Relaxed point defects in Ta4NbC4 (I4/m)

Each is one defect in a periodic cell, named by the atoms that it adds and removes. Nearby atoms may have rearranged, and its site needn't be the most stable one. Unless it was free, the lattice is the bulk crystal's, which may come from another functional.

Mg in place of one Ta atom (C32MgNb8Ta31), relaxed in r2SCAN:
72
Lattice="-6.9928 6.9928 0 6.9928 0 8.9498 13.9856 13.9856 17.8996" pbc="T T T"
C -1.384 4.18 2.233
Ta -4.841 7.757 2.228
Ta 1.342 2.732 4.501
C 0.688 4.882 4.477
C -2.108 6.308 4.473
Nb -0.002 6.994 4.475
Ta -2.739 8.341 4.48
C 4.185 1.385 6.716
Nb 3.501 3.494 6.711
Ta 0.765 4.839 6.713
C 2.808 5.606 6.713
Ta 2.152 7.757 6.722
Ta -0.756 9.142 6.742
C -1.384 11.173 6.717
C 6.274 2.098 8.95
Ta 5.69 4.244 8.95
Ta 2.755 5.613 8.95
C 4.886 6.293 8.95
Nb 0.016 7.018 8.95
C 2.124 7.651 8.95
Ta 4.257 8.305 8.95
Mg 1.426 9.756 8.95
C 0.688 11.904 8.95
C 8.386 2.804 11.214
Ta 7.758 4.814 11.188
Ta 4.837 6.228 11.187
C 4.182 8.381 11.183
Ta 6.222 9.151 11.187
Nb 3.49 10.489 11.213
C 5.603 11.18 11.186
C 2.808 12.599 11.184
Ta 2.153 14.751 11.189
Ta 9.73 5.654 13.428
C 9.098 7.681 13.424
C 6.307 9.101 13.425
Ta 8.335 9.725 13.399
Ta 5.652 11.246 13.428
C 7.681 11.875 13.423
C 4.885 13.3 13.426
Nb 6.991 13.987 13.425
Ta 4.254 15.334 13.42
C 8.386 9.796 15.635
Nb 10.482 10.489 15.637
Ta 11.83 6.228 15.663
C 11.174 8.381 15.666
Ta 7.758 11.806 15.661
C 9.801 12.599 15.666
Ta 9.146 14.751 15.66
Ta 6.222 16.144 15.663
C 5.603 18.173 15.663
Nb 13.97 7.023 17.9
C 13.288 9.117 17.9
Ta 12.64 11.263 17.9
Ta 9.693 12.67 17.9
C 11.868 13.304 17.9
C 9.085 14.683 17.9
Ta 11.222 15.314 17.9
Ta 8.33 16.727 17.9
C 7.682 18.874 17.9
C 15.367 9.803 20.13
Ta 14.75 11.832 20.137
Ta 11.827 13.227 20.135
C 11.178 15.371 20.133
Ta 13.229 16.135 20.108
Nb 10.493 17.48 20.138
C 9.801 19.592 20.136
Ta 16.723 12.647 22.371
C 16.091 14.674 22.375
C 13.3 16.094 22.374
Ta 12.645 18.239 22.371
Ta 18.82 13.227 24.614
C 15.367 16.796 24.619

Mg in place of one Nb atom (C32MgNb7Ta32), relaxed in r2SCAN:
72
Lattice="-6.9928 6.9928 0 6.9928 0 8.9498 13.9856 13.9856 17.8996" pbc="T T T"
Mg 0 0 0
C -1.39 4.199 2.247
Ta -4.803 7.767 2.208
Ta 1.342 2.737 4.467
C 0.691 4.879 4.488
C -2.113 6.302 4.488
Nb 0 6.993 4.545
Ta -2.737 8.335 4.483
C 4.184 1.384 6.715
Nb 3.496 3.496 6.725
Ta 0.774 4.803 6.742
C 2.809 5.609 6.715
Ta 2.19 7.767 6.742
Ta -0.774 9.182 6.742
C -1.39 11.192 6.703
C 6.303 2.118 8.95
Ta 5.641 4.286 8.95
Ta 2.744 5.649 8.95
C 4.884 6.316 8.95
Nb 6.993 6.993 8.95
C 2.118 7.683 8.95
Ta 4.286 8.344 8.95
Ta 1.343 9.736 8.95
C 0.677 11.877 8.95
C 8.377 2.809 11.184
Ta 7.747 4.842 11.198
Ta 4.842 6.239 11.198
C 4.199 8.382 11.197
Ta 6.239 9.144 11.198
Nb 3.496 10.489 11.175
C 5.609 11.177 11.184
C 2.794 12.596 11.197
Ta 2.151 14.74 11.198
Ta 9.73 5.651 13.433
C 9.106 7.684 13.438
C 6.302 9.106 13.438
Ta 8.335 9.73 13.433
Ta 5.651 11.248 13.417
C 7.684 11.872 13.411
C 4.879 13.295 13.411
Ta 4.255 15.327 13.417
Ta 11.835 6.239 15.652
C 11.192 8.382 15.652
C 8.377 9.801 15.665
Nb 10.489 10.489 15.675
Ta 7.747 11.835 15.652
C 9.787 12.596 15.652
Ta 9.144 14.74 15.652
Ta 6.239 16.137 15.652
C 5.609 18.17 15.665
C 13.309 9.101 17.9
Ta 12.642 11.242 17.9
Ta 9.7 12.634 17.9
C 11.868 13.295 17.9
C 9.101 14.662 17.9
Ta 11.242 15.329 17.9
Ta 8.344 16.693 17.9
C 7.683 18.861 17.9
C 15.375 9.787 20.147
Ta 14.76 11.796 20.107
Ta 11.796 13.211 20.107
C 11.177 15.37 20.134
Ta 13.211 16.175 20.107
Nb 10.489 17.482 20.124
C 9.801 19.594 20.134
Nb 13.986 13.986 22.304
Ta 16.723 12.644 22.367
C 16.099 14.676 22.361
C 13.295 16.099 22.361
Ta 12.644 18.241 22.382
Ta 18.789 13.211 24.642
C 15.375 16.779 24.602

Mg in place of one C atom (C31MgNb8Ta32), relaxed in r2SCAN:
72
Lattice="-6.9928 6.9928 0 6.9928 0 8.9498 13.9856 13.9856 17.8996" pbc="T T T"
C -1.336 4.194 2.162
Ta -4.805 7.754 2.245
Ta 1.36 2.718 4.496
C 0.716 4.88 4.528
C -2.086 6.298 4.464
Ta -2.703 8.314 4.475
C 4.187 1.351 6.686
Nb 3.487 3.48 6.653
Ta 0.759 4.851 6.703
C 2.831 5.621 6.705
Ta 2.187 7.754 6.705
Ta -0.736 9.17 6.738
C -1.336 11.187 6.788
C 6.28 2.139 8.95
Ta 4.874 3.894 8.95
Ta 2.716 5.691 8.95
C 4.965 6.237 8.95
C 2.12 7.694 8.95
Ta 4.275 8.357 8.95
Ta 1.439 9.646 8.95
Mg 0.03 11.904 8.95
Ta 4.91 6.228 11.145
C 8.401 2.796 11.206
C 4.214 8.378 11.195
Ta 6.248 9.16 11.214
Nb 3.514 10.487 11.172
C 5.623 11.187 11.2
C 2.823 12.597 11.204
Ta 2.134 14.732 11.189
Ta 7.827 4.83 11.386
Nb 7.008 6.997 13.431
C 9.129 7.688 13.436
C 6.32 9.1 13.441
Ta 8.352 9.711 13.404
Ta 5.661 11.249 13.433
C 7.709 11.873 13.372
C 4.907 13.29 13.435
Ta 4.29 15.307 13.424
Ta 9.769 5.68 13.458
Ta 7.827 11.822 15.464
C 8.401 9.789 15.643
C 9.816 12.597 15.645
Ta 6.248 16.152 15.636
C 5.623 18.18 15.649
Ta 11.902 6.228 15.705
C 11.207 8.378 15.654
Nb 10.506 10.487 15.678
Ta 9.127 14.732 15.66
C 13.303 9.21 17.9
Ta 12.659 11.243 17.9
Ta 9.769 12.61 17.9
C 11.87 13.266 17.9
Nb 13.976 13.994 17.9
Nb 7.013 14.307 17.9
C 9.107 14.683 17.9
Ta 11.202 15.256 17.9
Ta 8.408 16.802 17.9
C 7.69 18.902 17.9
C 15.382 9.811 20.134
Ta 14.745 11.844 20.147
Ta 11.832 13.219 20.141
Ta 13.25 16.163 20.111
C 9.824 19.607 20.144
C 11.18 15.337 20.163
Nb 10.48 17.465 20.197
Ta 16.762 12.673 22.342
Nb 14.001 13.99 22.368
C 16.122 14.68 22.363
C 13.312 16.092 22.359
Ta 12.654 18.242 22.366
Ta 18.825 13.219 24.608
C 15.382 16.804 24.615
